Relaxed point defects in BeSiAsP (Cc)

Each is one defect in a periodic cell, named by the atoms that it adds and removes. Nearby atoms may have rearranged, and its site needn't be the most stable one. Unless it was free, the lattice is the bulk crystal's, which may come from another functional.

W in place of one Si atom (As12Be12P12Si11W, atomic moments summing to 1.7 μB), loosely relaxed in HSE06:
48
Lattice="-3.6728 -7.3898 5.2068 3.6728 -7.3898 -5.2068 7.4113 -3.6949 5.2037" pbc="T T T"
As 3.663 -8.222 -3.887
Si 5.632 -8.265 -2.598
W 1.974 -4.552 -2.578
As 5.516 -10.235 -1.325
P 1.975 -10.099 -1.325
As 1.839 -6.597 -1.267
Si 0.131 -10.182 -0.036
Si 7.477 -10.216 -0.028
Be 3.703 -10.1 0.004
Si 3.809 -6.533 0.022
Si 0.088 -2.782 0.026
P 0.183 -12.039 1.232
P 7.495 -12.05 1.289
As 3.696 -11.945 1.294
P 3.813 -8.375 1.323
As 0.001 -8.259 1.306
As 7.348 -8.26 1.273
P 0.109 -4.661 1.291
As 3.693 -4.562 1.302
Be 5.566 -15.753 2.616
Be 1.876 -12.07 2.608
Be 9.242 -12.084 2.58
Si 5.656 -11.963 2.6
Be 5.538 -8.374 2.625
Si 1.956 -8.275 2.615
Be 1.852 -4.687 2.595
Si -1.728 -4.57 2.602
Si 5.653 -4.575 2.608
P 5.668 -17.501 3.896
As 5.559 -13.909 3.902
P 1.972 -13.807 3.901
As 1.851 -10.229 3.909
P 5.671 -10.117 3.903
As -1.829 -6.533 3.886
As 5.551 -6.524 3.908
P 1.97 -6.419 3.9
P -1.725 -10.023 3.977
Be 7.424 -17.512 5.177
Be 3.711 -13.781 5.195
Si 3.821 -10.203 5.201
Be 0.042 -10.081 5.246
Be 7.395 -10.111 5.222
Si 0.125 -6.515 5.205
Be 3.715 -6.406 5.206
P 3.821 -12.05 6.499
P 0.148 -8.343 6.529
As 3.72 -8.25 6.505
Be 5.574 -12.062 7.784

W in place of one Si atom (As12Be12P12Si11W, charge -1, atomic moments summing to 0.9 μB), relaxed in HSE06:
48
Lattice="-3.6728 -7.3898 5.2068 3.6728 -7.3898 -5.2068 7.4113 -3.6949 5.2037" pbc="T T T"
As 3.658 -8.199 -3.886
Si 5.626 -8.258 -2.605
W 1.984 -4.552 -2.597
As 5.516 -10.241 -1.346
P 1.983 -10.08 -1.345
As 1.838 -6.572 -1.28
Be 0.023 -13.795 -0.032
Si 0.154 -10.187 -0.04
Si 7.46 -10.184 -0.02
Be 3.708 -10.098 -0.006
Si 3.795 -6.553 0.026
Be 0.004 -6.427 0.014
Si 0.119 -2.755 0.024
P 0.18 -12.034 1.229
P 7.506 -12.039 1.276
As 3.693 -11.939 1.295
P 3.836 -8.39 1.34
As 0.011 -8.263 1.306
As 7.364 -8.238 1.284
P 0.112 -4.656 1.27
As 3.698 -4.572 1.299
Be 5.569 -15.75 2.623
Be 1.86 -12.074 2.602
Be 9.243 -12.056 2.586
Si 5.667 -11.962 2.587
Be -1.821 -8.386 2.589
Be 5.561 -8.376 2.629
Si 1.965 -8.284 2.61
Be 1.847 -4.692 2.582
Si -1.713 -4.562 2.594
Si 5.657 -4.571 2.598
P 5.665 -17.505 3.901
As 5.571 -13.899 3.901
P 1.964 -13.808 3.902
As 1.851 -10.232 3.913
P 5.68 -10.125 3.905
As -1.821 -6.535 3.871
As 5.571 -6.514 3.909
P 1.971 -6.424 3.898
P -1.708 -10.049 3.966
Be 3.704 -13.794 5.189
Si 3.826 -10.208 5.204
Si 0.124 -6.515 5.208
Be 3.727 -6.401 5.2
Be 0.031 -10.081 5.251
P 3.835 -12.059 6.498
P 0.152 -8.343 6.534
As 3.723 -8.247 6.504

W in place of one Si atom (As12Be12P12Si11W, charge -2), relaxed in HSE06:
48
Lattice="-3.6728 -7.3898 5.2068 3.6728 -7.3898 -5.2068 7.4113 -3.6949 5.2037" pbc="T T T"
As 3.649 -8.208 -3.897
W 1.988 -4.574 -2.651
Si 5.612 -8.268 -2.609
As 5.508 -10.262 -1.362
P 1.982 -10.081 -1.369
As 1.812 -6.561 -1.301
Si 0.164 -10.207 -0.051
Si 7.444 -10.188 -0.02
Be 3.699 -10.112 -0.019
Si 3.752 -6.567 0.017
Be 0.001 -6.456 0.005
Si 0.145 -2.772 0.019
P 0.192 -12.062 1.208
P 7.505 -12.052 1.269
As 3.692 -11.952 1.288
P 3.82 -8.412 1.331
As -0.008 -8.288 1.294
As 7.341 -8.239 1.293
P 0.107 -4.683 1.256
As 3.69 -4.584 1.29
Be 5.563 -15.768 2.619
Be 1.855 -12.093 2.587
Be 9.238 -12.06 2.589
Si 5.668 -11.99 2.583
Be -1.83 -8.43 2.601
Be 5.54 -8.4 2.616
Si 1.948 -8.304 2.598
Be 1.838 -4.714 2.571
Si -1.703 -4.581 2.599
Si 5.645 -4.59 2.598
As 5.565 -13.924 3.905
P 1.942 -13.82 3.901
As 1.842 -10.249 3.91
P 5.673 -10.149 3.899
As -1.827 -6.569 3.853
As 5.579 -6.536 3.91
P 1.968 -6.445 3.893
P -1.699 -10.108 3.95
Be 7.434 -17.512 5.161
Be 3.683 -13.809 5.19
Si 3.821 -10.232 5.203
Be 0.013 -10.091 5.247
Si 0.114 -6.529 5.199
Be 3.73 -6.416 5.197
P 3.827 -12.079 6.501
P 0.144 -8.352 6.53
As 3.727 -8.267 6.503
P 1.981 -10.134 9.105

Fe in place of one Be atom (As12Be11FeP12Si12, atomic moments summing to 3.4 μB), loosely relaxed in r2SCAN:
48
Lattice="-3.6728 -7.3898 5.2068 3.6728 -7.3898 -5.2068 7.4113 -3.6949 5.2037" pbc="T T T"
As 3.674 -8.342 -3.851
Si 5.648 -8.286 -2.595
Si 1.928 -4.564 -2.595
As 5.508 -10.233 -1.299
P 1.94 -10.13 -1.297
As 1.837 -6.527 -1.311
Si 0.099 -10.172 0.008
Si 7.451 -10.22 0.004
Be 3.682 -10.109 0.004
Si 3.791 -6.521 -0.006
Si 0.11 -2.844 0.003
P 7.504 -12.066 1.299
As 3.695 -11.954 1.3
P 3.808 -8.365 1.292
As 7.386 -8.258 1.296
As 0.01 -8.228 1.297
P 0.124 -4.683 1.291
As 3.687 -4.57 1.286
P 0.123 -11.957 1.364
Be 5.543 -15.745 2.586
Be 1.884 -12.071 2.632
Be 9.226 -12.081 2.623
Si 5.656 -11.969 2.595
Be -1.824 -8.402 2.588
Be 5.553 -8.384 2.605
Si 1.969 -8.27 2.6
Be 1.862 -4.69 2.61
Si -1.72 -4.566 2.586
Si 5.646 -4.601 2.576
As -1.73 -6.534 3.847
As 5.556 -13.913 3.901
P 1.969 -13.826 3.905
As 1.871 -10.217 3.909
P -1.728 -10.115 3.908
P 5.667 -10.126 3.897
As 5.566 -6.535 3.9
P 2.005 -6.427 3.902
Fe 7.391 -17.468 5.198
Be 3.718 -13.803 5.207
Si 3.828 -10.203 5.209
Be 0.025 -10.109 5.203
Be 7.415 -10.103 5.195
Si 0.167 -6.509 5.204
Be 3.739 -6.416 5.208
P 3.834 -12.056 6.498
P 0.134 -8.36 6.49
As 3.723 -8.254 6.509
P 1.877 -10.129 9.037

Fe in place of one Be atom (As12Be11FeP12Si12, charge +2, atomic moments summing to 3.5 μB), relaxed in r2SCAN:
48
Lattice="-3.6728 -7.3898 5.2068 3.6728 -7.3898 -5.2068 7.4113 -3.6949 5.2037" pbc="T T T"
As 3.675 -8.372 -3.811
Si 5.681 -8.278 -2.587
Si 1.905 -4.574 -2.588
As 5.518 -10.238 -1.295
P 1.957 -10.128 -1.291
As 1.833 -6.527 -1.289
Fe -0.011 -13.789 0.024
Si 0.092 -10.171 -0.035
Si 7.451 -10.211 0.022
Be 3.693 -10.106 0.003
Si 3.795 -6.523 -0.004
Si 0.095 -2.853 -0.044
P 7.504 -12.071 1.302
As 3.695 -11.947 1.306
P 3.813 -8.368 1.294
As -0.005 -8.237 1.316
As 7.38 -8.247 1.304
P 0.132 -4.672 1.304
As 3.681 -4.567 1.29
P 0.135 -11.935 1.399
Si 5.65 -4.618 2.549
Be 5.563 -15.733 2.569
Be 1.907 -12.072 2.638
Be 9.202 -12.065 2.626
Si 5.656 -11.964 2.59
Be 5.547 -8.393 2.596
Si 1.97 -8.273 2.588
Be 1.868 -4.686 2.602
Si -1.734 -4.543 2.559
As 5.543 -13.916 3.897
P 1.976 -13.821 3.916
As 1.86 -10.21 3.914
P -1.718 -10.114 3.913
P 5.67 -10.123 3.901
As -1.734 -6.522 3.852
As 5.543 -6.536 3.893
P 1.995 -6.426 3.897
Be 3.722 -13.803 5.201
Si 3.826 -10.206 5.192
Be 0.026 -10.118 5.2
Be 7.406 -10.104 5.183
Si 0.176 -6.506 5.216
Be 3.726 -6.408 5.195
P 3.838 -12.054 6.493
P 0.15 -8.368 6.494
As 3.716 -8.252 6.497
Be 5.565 -12.121 7.777
P 1.893 -10.14 9.049

Fe in place of one Be atom (As12Be11FeP12Si12, charge -2, atomic moments summing to 2.2 μB), loosely relaxed in r2SCAN:
48
Lattice="-3.6728 -7.3898 5.2068 3.6728 -7.3898 -5.2068 7.4113 -3.6949 5.2037" pbc="T T T"
As 3.621 -8.221 -3.874
Be 1.823 -8.4 -2.573
Si 5.591 -8.31 -2.599
Si 1.955 -4.557 -2.608
As 5.516 -10.247 -1.282
P 1.936 -10.142 -1.297
As 1.824 -6.525 -1.321
Fe 0.068 -13.758 -0.058
Si 0.109 -10.23 0.038
Si 7.504 -10.218 -0.012
Be 3.683 -10.121 0.003
Si 3.774 -6.522 -0.01
Si 0.114 -2.775 0.041
P 7.51 -12.067 1.298
P 0.115 -12.05 1.334
As 3.684 -11.967 1.306
P 3.803 -8.368 1.293
As 7.393 -8.264 1.303
As 0.007 -8.242 1.273
P 0.121 -4.661 1.265
As 3.687 -4.573 1.28
Be 5.526 -15.787 2.612
Be 1.845 -12.082 2.627
Si 5.659 -11.98 2.593
Be -1.818 -8.399 2.581
Be 5.557 -8.368 2.608
Si 1.957 -8.269 2.598
Be 1.853 -4.688 2.603
Si -1.707 -4.58 2.585
Si 5.641 -4.532 2.6
As -1.73 -6.555 3.816
P 5.66 -17.502 3.916
As 5.559 -13.922 3.907
P 1.961 -13.838 3.908
As 1.865 -10.22 3.909
P -1.74 -10.099 3.91
P 5.656 -10.125 3.894
As 5.582 -6.507 3.893
P 2.009 -6.428 3.903
Be 3.709 -13.809 5.212
Si 3.821 -10.197 5.22
Be 0.009 -10.102 5.203
Be 7.413 -10.095 5.192
Si 0.145 -6.523 5.193
Be 3.75 -6.417 5.201
P 3.829 -12.056 6.499
P 0.114 -8.365 6.504
As 3.718 -8.245 6.516

Fe in place of one Be atom (As12Be11FeP12Si12, charge -1, atomic moments summing to 2.6 μB), loosely relaxed in r2SCAN:
48
Lattice="-3.6728 -7.3898 5.2068 3.6728 -7.3898 -5.2068 7.4113 -3.6949 5.2037" pbc="T T T"
As 3.654 -8.309 -3.846
Be 1.821 -8.399 -2.57
Si 5.626 -8.296 -2.594
Si 1.946 -4.551 -2.596
As 5.522 -10.24 -1.29
P 1.939 -10.139 -1.293
As 1.835 -6.524 -1.316
Si 0.104 -10.206 0.023
Si 7.485 -10.217 -0.009
Be 3.686 -10.121 0.005
Si 3.788 -6.526 -0.01
Be 0.007 -6.407 -0.009
Si 0.109 -2.816 0.021
P 7.516 -12.064 1.296
P 0.118 -12.006 1.35
As 3.691 -11.965 1.306
P 3.807 -8.37 1.293
As 7.396 -8.26 1.3
As 0.006 -8.237 1.286
P 0.127 -4.673 1.276
As 3.682 -4.574 1.272
Be 5.538 -15.761 2.593
Be 1.862 -12.069 2.628
Si 5.663 -11.969 2.589
Be -1.822 -8.387 2.592
Be 5.559 -8.376 2.606
Si 1.962 -8.268 2.596
Be 1.861 -4.69 2.605
Si -1.704 -4.576 2.585
Si 5.634 -4.573 2.576
As -1.773 -6.528 3.849
As 5.561 -13.915 3.898
P 1.969 -13.829 3.904
As 1.87 -10.213 3.911
P -1.735 -10.106 3.912
P 5.662 -10.125 3.898
As 5.575 -6.52 3.894
P 2.001 -6.428 3.902
Fe 7.398 -17.48 5.199
Be 3.719 -13.806 5.206
Si 3.825 -10.199 5.218
Be 0.017 -10.098 5.204
Si 0.139 -6.511 5.182
Be 3.744 -6.415 5.202
P 3.832 -12.058 6.498
P 0.126 -8.351 6.495
As 3.726 -8.247 6.514
P 1.932 -10.121 9.059

Fe in place of one Be atom (As12Be11FeP12Si12, charge +1, atomic moments summing to 4.2 μB), relaxed in r2SCAN:
48
Lattice="-3.6728 -7.3898 5.2068 3.6728 -7.3898 -5.2068 7.4113 -3.6949 5.2037" pbc="T T T"
As 3.681 -8.375 -3.824
Si 5.675 -8.28 -2.58
Si 1.909 -4.571 -2.587
As 5.519 -10.236 -1.301
P 1.948 -10.125 -1.294
As 1.838 -6.526 -1.3
Si 0.093 -10.164 -0.017
Si 7.452 -10.213 0.024
Be 3.69 -10.108 0.006
Si 3.795 -6.523 0.001
Si 0.1 -2.856 -0.025
P 7.503 -12.067 1.298
As 3.698 -11.948 1.303
P 3.807 -8.369 1.291
As 0.004 -8.231 1.303
As 7.38 -8.249 1.297
P 0.127 -4.678 1.295
As 3.682 -4.567 1.283
P 0.126 -11.93 1.384
Be 5.558 -15.738 2.579
Be 1.901 -12.067 2.641
Be 9.21 -12.07 2.631
Si 5.657 -11.964 2.597
Be 5.547 -8.39 2.602
Si 1.969 -8.273 2.596
Be 1.866 -4.689 2.607
Si 5.645 -4.621 2.558
Si -1.727 -4.545 2.571
As -1.723 -6.527 3.836
As 5.549 -13.914 3.893
P 1.969 -13.82 3.908
As 1.869 -10.213 3.911
P -1.723 -10.118 3.91
P 5.667 -10.123 3.898
As 5.551 -6.54 3.894
P 1.993 -6.427 3.895
Fe 7.4 -17.486 5.215
Be 3.72 -13.802 5.203
Si 3.828 -10.204 5.204
Be 0.029 -10.112 5.203
Be 7.409 -10.103 5.193
Si 0.175 -6.505 5.221
Be 3.728 -6.411 5.203
P 3.833 -12.057 6.491
P 0.142 -8.364 6.491
As 3.721 -8.252 6.499
Be 5.572 -12.113 7.783
P 1.878 -10.141 9.03

Fe in place of one Be atom (As12Be11FeP12Si12, charge +2), relaxed in HSE06:
48
Lattice="-3.6728 -7.3898 5.2068 3.6728 -7.3898 -5.2068 7.4113 -3.6949 5.2037" pbc="T T T"
As 3.695 -8.293 -3.893
Si 5.695 -8.248 -2.586
Si 1.908 -4.568 -2.602
As 5.548 -10.216 -1.311
P 1.976 -10.087 -1.328
As 1.841 -6.51 -1.294
Si 0.103 -10.138 -0.071
Si 0.087 -2.856 -0.063
Si 7.492 -10.179 0.029
Be 3.71 -10.083 -0.009
Si 3.806 -6.5 0.003
Fe 0.009 -13.78 0.054
P 0.121 -11.976 1.304
P 7.498 -12.048 1.284
As 3.698 -11.922 1.286
P 3.812 -8.352 1.284
As -0.012 -8.213 1.315
As 7.376 -8.217 1.295
P 0.122 -4.662 1.318
As 3.692 -4.54 1.298
Be 5.602 -15.719 2.592
Be 1.904 -12.074 2.603
Be 9.209 -12.017 2.592
Si 5.655 -11.935 2.587
Be 5.543 -8.371 2.591
Si 1.969 -8.259 2.585
Be 1.872 -4.666 2.605
Si 5.675 -4.596 2.565
Si -1.759 -4.524 2.564
P 5.694 -17.505 3.906
As 5.544 -13.894 3.876
P 1.976 -13.793 3.902
As 1.849 -10.212 3.88
P -1.71 -10.103 3.906
P 5.669 -10.096 3.888
As -1.831 -6.508 3.914
As 5.53 -6.521 3.882
P 1.965 -6.409 3.882
Be 3.726 -13.783 5.192
Si 3.82 -10.197 5.174
Be 0.037 -10.105 5.203
Be 7.404 -10.081 5.182
Si 0.165 -6.5 5.24
Be 3.704 -6.386 5.189
P 3.841 -12.038 6.481
P 0.17 -8.367 6.506
As 3.709 -8.237 6.468
Be 5.547 -12.109 7.788

Fe in place of one Be atom (As12Be11FeP12Si12, charge +1, atomic moments summing to 4.2 μB), relaxed in HSE06:
48
Lattice="-3.6728 -7.3898 5.2068 3.6728 -7.3898 -5.2068 7.4113 -3.6949 5.2037" pbc="T T T"
As 3.677 -8.381 -3.813
Si 5.677 -8.282 -2.576
Si 1.907 -4.567 -2.578
As 5.514 -10.239 -1.296
P 1.951 -10.123 -1.295
As 1.831 -6.532 -1.304
Si 0.095 -10.171 -0.019
Si 7.451 -10.218 0.021
Be 3.689 -10.106 0.007
Si 3.789 -6.528 -0.004
Si 0.105 -2.853 -0.026
P 7.502 -12.073 1.297
As 3.696 -11.944 1.301
P 3.811 -8.371 1.294
As 0 -8.231 1.297
As 7.38 -8.248 1.295
P 0.128 -4.679 1.291
As 3.677 -4.573 1.278
P 0.13 -11.923 1.403
Be 5.553 -15.735 2.577
Be 1.907 -12.064 2.648
Be 9.207 -12.072 2.631
Si 5.656 -11.966 2.6
Be 5.55 -8.385 2.604
Si 1.969 -8.271 2.597
Be 1.866 -4.687 2.607
Si 5.64 -4.619 2.555
Si -1.725 -4.545 2.571
As -1.711 -6.532 3.826
As 5.543 -13.919 3.897
P 1.969 -13.818 3.909
As 1.871 -10.213 3.912
P -1.718 -10.109 3.911
P 5.669 -10.119 3.897
As 5.551 -6.539 3.895
P 2.001 -6.422 3.896
Fe 7.401 -17.485 5.21
Be 3.717 -13.802 5.205
Si 3.83 -10.203 5.205
Be 0.034 -10.115 5.204
Be 7.408 -10.103 5.194
Si 0.178 -6.505 5.218
Be 3.731 -6.415 5.204
P 3.833 -12.057 6.492
P 0.142 -8.366 6.487
As 3.719 -8.251 6.502
Be 5.575 -12.111 7.78
P 1.863 -10.136 9.015

Fe in place of one Be atom (As12Be11FeP12Si12, atomic moments summing to 3.5 μB), loosely relaxed in HSE06:
48
Lattice="-3.6728 -7.3898 5.2068 3.6728 -7.3898 -5.2068 7.4113 -3.6949 5.2037" pbc="T T T"
As 3.664 -8.363 -3.818
Si 5.651 -8.291 -2.594
Si 1.923 -4.555 -2.587
As 5.506 -10.236 -1.292
P 1.939 -10.133 -1.29
As 1.83 -6.529 -1.317
Si 0.1 -10.179 0.013
Si 7.449 -10.227 0.006
Be 3.681 -10.108 0.005
Si 3.783 -6.526 -0.01
Si 0.115 -2.836 0.008
P 7.507 -12.075 1.298
As 3.691 -11.949 1.299
P 3.813 -8.368 1.294
As 7.383 -8.255 1.294
As 0.007 -8.225 1.286
P 0.131 -4.683 1.279
As 3.68 -4.576 1.279
P 0.127 -11.929 1.4
Be 5.535 -15.74 2.579
Be 1.892 -12.065 2.646
Be 9.22 -12.09 2.635
Si 5.655 -11.972 2.595
Be -1.818 -8.403 2.579
Be 5.556 -8.379 2.607
Si 1.969 -8.267 2.597
Be 1.863 -4.688 2.609
Si -1.707 -4.564 2.581
Si 5.638 -4.601 2.567
As -1.706 -6.538 3.815
As 5.551 -13.917 3.906
P 1.966 -13.829 3.906
As 1.877 -10.214 3.913
P -1.726 -10.109 3.913
P 5.667 -10.123 3.895
As 5.568 -6.533 3.902
P 2.012 -6.423 3.903
Fe 7.396 -17.475 5.196
Be 3.714 -13.802 5.206
Si 3.831 -10.198 5.213
Be 0.03 -10.113 5.202
Be 7.414 -10.102 5.193
Si 0.166 -6.505 5.196
Be 3.744 -6.423 5.207
P 3.834 -12.056 6.497
P 0.135 -8.36 6.481
As 3.726 -8.252 6.516
P 1.843 -10.126 9.007

Fe in place of one Be atom (As12Be11FeP12Si12, charge -1, atomic moments summing to 2.7 μB), loosely relaxed in HSE06:
48
Lattice="-3.6728 -7.3898 5.2068 3.6728 -7.3898 -5.2068 7.4113 -3.6949 5.2037" pbc="T T T"
As 3.648 -8.322 -3.827
Be 1.819 -8.405 -2.564
Si 5.625 -8.3 -2.593
Si 1.944 -4.543 -2.589
As 5.516 -10.244 -1.284
P 1.937 -10.138 -1.286
As 1.828 -6.526 -1.322
Si 0.103 -10.214 0.03
Si 7.48 -10.226 -0.011
Be 3.683 -10.118 0.006
Si 3.781 -6.529 -0.015
Si 0.115 -2.812 0.028
P 7.517 -12.071 1.296
As 3.69 -11.96 1.303
P 3.811 -8.37 1.295
As 7.396 -8.261 1.296
As 0.005 -8.235 1.275
P 0.13 -4.676 1.27
As 3.679 -4.578 1.271
P 0.124 -11.982 1.384
Be 5.528 -15.755 2.582
Be 1.872 -12.063 2.639
Si 5.662 -11.976 2.592
Be -1.816 -8.386 2.584
Be 5.563 -8.371 2.606
Si 1.963 -8.264 2.596
Be 1.861 -4.69 2.605
Si -1.698 -4.575 2.586
Si 5.63 -4.575 2.575
As -1.749 -6.533 3.826
As 5.557 -13.922 3.906
P 1.965 -13.831 3.904
As 1.877 -10.21 3.913
P -1.733 -10.097 3.916
P 5.664 -10.123 3.892
As 5.578 -6.52 3.899
P 2.01 -6.424 3.907
Fe 7.395 -17.475 5.193
Be 3.715 -13.806 5.206
Si 3.83 -10.196 5.22
Be 0.023 -10.103 5.201
Be 7.417 -10.102 5.192
Si 0.141 -6.509 5.176
Be 3.751 -6.421 5.204
P 3.83 -12.058 6.498
P 0.121 -8.353 6.485
As 3.729 -8.247 6.519
P 1.896 -10.118 9.03

Fe in place of one Be atom (As12Be11FeP12Si12, charge -2, atomic moments summing to 2.5 μB), relaxed in HSE06:
48
Lattice="-3.6728 -7.3898 5.2068 3.6728 -7.3898 -5.2068 7.4113 -3.6949 5.2037" pbc="T T T"
As 3.646 -8.31 -3.829
Be 1.816 -8.409 -2.565
Si 5.633 -8.295 -2.587
Si 1.944 -4.543 -2.582
As 5.515 -10.257 -1.294
P 1.935 -10.136 -1.284
As 1.831 -6.535 -1.319
Si 0.101 -10.224 0.034
Si 7.481 -10.23 -0.007
Be 3.686 -10.117 0.003
Si 3.788 -6.528 -0.006
Be 0.006 -6.402 -0.007
Si 0.109 -2.804 0.024
P 7.51 -12.077 1.299
As 3.694 -11.95 1.293
P 3.813 -8.38 1.288
As 7.399 -8.253 1.286
As 0.007 -8.235 1.278
P 0.123 -4.669 1.268
As 3.683 -4.564 1.264
P 0.12 -11.997 1.384
Be 5.532 -15.77 2.586
Be 1.87 -12.067 2.63
Si 5.656 -11.969 2.606
Be -1.823 -8.386 2.584
Be 5.565 -8.375 2.599
Si 1.97 -8.269 2.605
Be 1.859 -4.691 2.599
Si -1.705 -4.578 2.593
Si 5.626 -4.565 2.59
As -1.749 -6.542 3.827
As 5.556 -13.936 3.901
P 1.967 -13.817 3.898
As 1.877 -10.224 3.905
P -1.734 -10.091 3.917
P 5.668 -10.106 3.892
As 5.569 -6.53 3.892
P 2.01 -6.415 3.898
Fe 7.408 -17.476 5.191
Be 3.712 -13.798 5.206
Si 3.83 -10.199 5.22
Be 0.024 -10.098 5.201
Si 0.144 -6.509 5.185
Be 3.743 -6.418 5.204
P 3.821 -12.062 6.498
P 0.13 -8.363 6.485
As 3.728 -8.239 6.509
P 1.91 -10.109 9.046

V in place of one Si atom (As12Be12P12Si11V, charge +1), loosely relaxed in r2SCAN:
48
Lattice="-3.6728 -7.3898 5.2068 3.6728 -7.3898 -5.2068 7.4113 -3.6949 5.2037" pbc="T T T"
As 3.668 -8.235 -3.887
Si 5.638 -8.274 -2.603
V 1.976 -4.566 -2.578
As 5.529 -10.222 -1.304
P 1.962 -10.122 -1.304
As 1.855 -6.566 -1.299
Si 0.111 -10.177 -0.022
Si 7.491 -10.233 -0.02
Be 3.701 -10.102 0.005
Si 3.822 -6.514 0.019
Si 0.077 -2.796 0.024
P 7.495 -12.057 1.297
P 0.155 -12.041 1.259
As 3.686 -11.944 1.296
P 3.817 -8.364 1.303
As 7.417 -8.278 1.313
As 0.011 -8.249 1.301
P 0.114 -4.661 1.297
As 3.685 -4.555 1.304
Be 5.553 -15.761 2.613
Be 1.878 -12.072 2.632
Be 9.24 -12.112 2.573
Si 5.648 -11.961 2.592
Be 5.533 -8.354 2.637
Si 1.964 -8.265 2.604
Be 1.857 -4.688 2.608
Si -1.737 -4.575 2.589
Si 5.654 -4.569 2.591
As 5.56 -13.907 3.896
P 1.984 -13.824 3.911
As 1.865 -10.215 3.902
P -1.746 -10.059 3.943
P 5.654 -10.12 3.898
As -1.829 -6.523 3.904
As 5.549 -6.507 3.905
P 1.966 -6.424 3.902
Be 7.41 -17.528 5.18
Be 3.728 -13.761 5.192
Si 3.814 -10.187 5.21
Be 0.055 -10.092 5.231
Be 7.38 -10.097 5.212
Si 0.127 -6.511 5.211
Be 3.708 -6.408 5.201
P 3.827 -12.042 6.497
P 0.14 -8.352 6.513
As 3.71 -8.24 6.511
Be 5.578 -12.049 7.771
P 1.992 -10.117 9.101

V in place of one Si atom (As12Be12P12Si11V, charge -1, atomic moments summing to 1.8 μB), loosely relaxed in r2SCAN:
48
Lattice="-3.6728 -7.3898 5.2068 3.6728 -7.3898 -5.2068 7.4113 -3.6949 5.2037" pbc="T T T"
As 3.653 -8.216 -3.891
Si 5.623 -8.258 -2.611
V 1.989 -4.551 -2.586
As 5.523 -10.228 -1.33
P 1.969 -10.103 -1.333
As 1.843 -6.587 -1.257
Be 0.023 -13.798 -0.029
Si 0.144 -10.204 -0.021
Si 7.466 -10.187 -0.008
Be 3.701 -10.1 -0.002
Si 3.78 -6.539 0.018
Be 0.002 -6.432 0.018
Si 0.113 -2.771 0.022
P 0.202 -12.042 1.214
P 7.506 -12.046 1.284
As 3.708 -11.942 1.303
P 3.813 -8.377 1.324
As -0.014 -8.272 1.31
As 7.347 -8.259 1.272
P 0.108 -4.658 1.282
As 3.691 -4.568 1.304
Be 5.566 -15.752 2.63
Be 1.865 -12.072 2.593
Be 9.244 -12.066 2.604
Si 5.67 -11.963 2.596
Be 5.55 -8.38 2.611
Si 1.948 -8.28 2.595
Be 1.845 -4.689 2.596
Si -1.723 -4.565 2.593
Si 5.65 -4.58 2.601
P 5.657 -17.513 3.901
As 5.568 -13.899 3.912
P 1.951 -13.811 3.899
As 1.851 -10.222 3.909
P 5.67 -10.125 3.909
As -1.818 -6.522 3.877
As 5.564 -6.523 3.911
P 1.961 -6.433 3.899
P -1.724 -10.019 3.989
Be 3.693 -13.804 5.195
Si 3.817 -10.209 5.204
Be 0.026 -10.076 5.246
Si 0.121 -6.508 5.214
Be 3.717 -6.405 5.202
P 3.822 -12.057 6.497
P 0.154 -8.339 6.534
As 3.718 -8.253 6.506
Be 5.57 -12.073 7.808

V in place of one Si atom (As12Be12P12Si11V, charge -3, atomic moments summing to 2 μB), loosely relaxed in r2SCAN:
48
Lattice="-3.6728 -7.3898 5.2068 3.6728 -7.3898 -5.2068 7.4113 -3.6949 5.2037" pbc="T T T"
As 3.65 -8.18 -3.883
Be 1.837 -8.297 -2.575
Si 5.624 -8.243 -2.594
V 2.066 -4.525 -2.63
As 5.521 -10.249 -1.35
P 1.967 -10.061 -1.363
As 1.795 -6.524 -1.227
Si 0.156 -10.23 -0.028
Be 3.697 -10.086 -0.016
Si 7.462 -10.137 0.001
Si 3.738 -6.551 0.019
Be -0.007 -6.445 0.05
Si 0.119 -2.774 0.058
P 0.256 -12.085 1.123
P 7.514 -12.018 1.278
As 3.712 -11.91 1.297
P 3.816 -8.398 1.326
As -0.023 -8.302 1.319
As 7.358 -8.237 1.298
P 0.092 -4.671 1.291
As 3.684 -4.56 1.292
Be 5.569 -15.749 2.616
Be 1.846 -12.075 2.578
Si 5.674 -11.958 2.595
Be -1.842 -8.45 2.625
Be 5.558 -8.4 2.61
Si 1.952 -8.284 2.608
Be 1.835 -4.703 2.592
Si -1.712 -4.571 2.628
Si 5.629 -4.576 2.615
As -1.799 -6.578 3.845
P 5.652 -17.494 3.886
As 5.568 -13.91 3.899
P 1.932 -13.786 3.9
As 1.842 -10.239 3.912
P 5.674 -10.124 3.914
As 5.58 -6.543 3.909
P 1.97 -6.421 3.896
P -1.752 -10.063 4.037
Be 7.449 -17.506 5.131
Be 3.673 -13.825 5.195
Si 3.82 -10.228 5.219
Si 0.127 -6.5 5.218
Be 3.73 -6.386 5.204
Be 0.006 -10.07 5.259
P 3.809 -12.084 6.509
P 0.152 -8.332 6.527
As 3.735 -8.241 6.5
